Relaxed point defects in TaN3Be3 (P63/mmc)

Each is one defect in a periodic cell, named by the atoms that it adds and removes. Nearby atoms may have rearranged, and its site needn't be the most stable one. Unless it was free, the lattice is the bulk crystal's, which may come from another functional.

One N vacancy (Be54N53Ta18), relaxed in r2SCAN:
125
Lattice="-8.621 0 0 4.3105 -7.466 0 0 0 15.4552" pbc="T T T"
Ta -4.311 -7.445 0.026
Ta -5.729 -4.988 0.026
Ta -2.892 -4.988 0.026
Ta 0 -4.917 0.004
Ta -1.385 -2.519 0.004
Ta 1.385 -2.519 0.004
Ta -4.311 -2.386 0.006
Ta -5.658 -0.052 0.006
Ta -2.963 -0.052 0.006
N -1.442 -5.812 1.488
N 1.442 -5.812 1.488
N -5.741 -3.32 1.488
N -2.88 -3.32 1.488
N -7.183 -0.823 1.488
N -1.438 -0.823 1.488
N 0 -3.318 1.62
N -4.311 -0.83 1.617
Be -2.721 -6.725 2.185
Be 2.721 -6.725 2.185
Be 0 -6.588 2.197
Be -1.463 -4.163 2.2
Be 1.463 -4.163 2.2
Be -4.311 -3.971 2.185
Be -5.79 -1.684 2.197
Be -2.831 -1.684 2.197
Be 0 -1.628 2.2
Be 0 -3.318 3.686
Be -4.311 -0.83 3.691
N -2.873 -6.637 3.831
N 2.873 -6.637 3.831
N -4.311 -4.148 3.831
N 0 -6.632 3.864
Be -4.311 -5.807 3.859
N -1.433 -4.146 3.876
N 1.433 -4.146 3.876
N -5.751 -1.661 3.864
N -2.87 -1.661 3.864
N 0 -1.663 3.876
Be -1.434 -5.799 3.951
Be 1.434 -5.799 3.951
Be -5.756 -3.319 3.951
Be -2.865 -3.319 3.951
Be -7.189 -0.836 3.951
Be -1.432 -0.836 3.951
Be 0 -6.684 5.53
Be -2.887 -6.629 5.527
Be 2.887 -6.629 5.527
Be -4.311 -4.163 5.527
Be -1.406 -4.13 5.549
Be 1.406 -4.13 5.549
Be 0 -1.694 5.549
Be -5.706 -1.635 5.53
Be -2.915 -1.635 5.53
N -4.311 -5.807 6.144
N -1.438 -5.801 6.174
N 1.438 -5.801 6.174
N -5.752 -3.322 6.174
N -2.869 -3.322 6.174
N -7.19 -0.832 6.174
N -4.311 -0.83 6.25
N -1.431 -0.832 6.174
N 0 -3.318 6.366
Ta -4.311 -7.424 7.72
Ta -1.465 -7.45 7.731
Ta 1.465 -7.45 7.731
Ta 0 -5.103 7.723
Ta -5.711 -4.998 7.72
Ta -2.91 -4.998 7.72
Ta -4.311 -2.521 7.731
Ta -7.075 -2.426 7.723
Ta -1.546 -2.426 7.723
N -1.421 -4.139 9.161
N 1.421 -4.139 9.161
N 0 -1.678 9.161
N -2.877 -6.634 9.289
N 0 -6.638 9.271
N 2.877 -6.634 9.289
N -4.311 -4.152 9.289
N -5.746 -1.658 9.271
N -2.875 -1.658 9.271
Be -4.311 -5.807 9.93
Be -1.444 -5.788 9.921
Be 1.444 -5.788 9.921
Be -5.76 -3.334 9.921
Be -2.861 -3.334 9.921
Be 0 -3.318 9.897
Be -7.204 -0.833 9.921
Be -4.311 -0.83 9.921
Be -1.417 -0.833 9.921
Be -2.874 -6.636 11.532
Be 2.874 -6.636 11.532
Be -4.311 -4.148 11.532
Be 0 -6.633 11.561
N -4.311 -5.807 11.624
N -1.439 -5.804 11.593
N 1.439 -5.804 11.593
N -5.749 -3.322 11.593
N -2.872 -3.322 11.593
N 0 -3.318 11.584
Be -5.75 -1.661 11.561
Be -2.871 -1.661 11.561
N -7.188 -0.829 11.593
N -4.311 -0.83 11.594
N -1.433 -0.829 11.593
Be -1.437 -4.148 11.684
Be 1.437 -4.148 11.684
Be 0 -1.659 11.684
Be -4.311 -0.83 13.246
Be -4.311 -5.807 13.29
Be -1.443 -5.822 13.274
Be 1.443 -5.822 13.274
Be -5.732 -3.316 13.274
Be -2.889 -3.316 13.274
Be 0 -3.318 13.267
Be -7.174 -0.817 13.274
Be -1.447 -0.817 13.274
N 0 -6.632 13.947
N -1.446 -4.153 13.91
N 1.446 -4.153 13.91
N -5.752 -1.662 13.947
N -2.869 -1.662 13.947
N 0 -1.648 13.91
N -2.865 -6.641 14.007
N 2.865 -6.641 14.007
N -4.311 -4.138 14.007
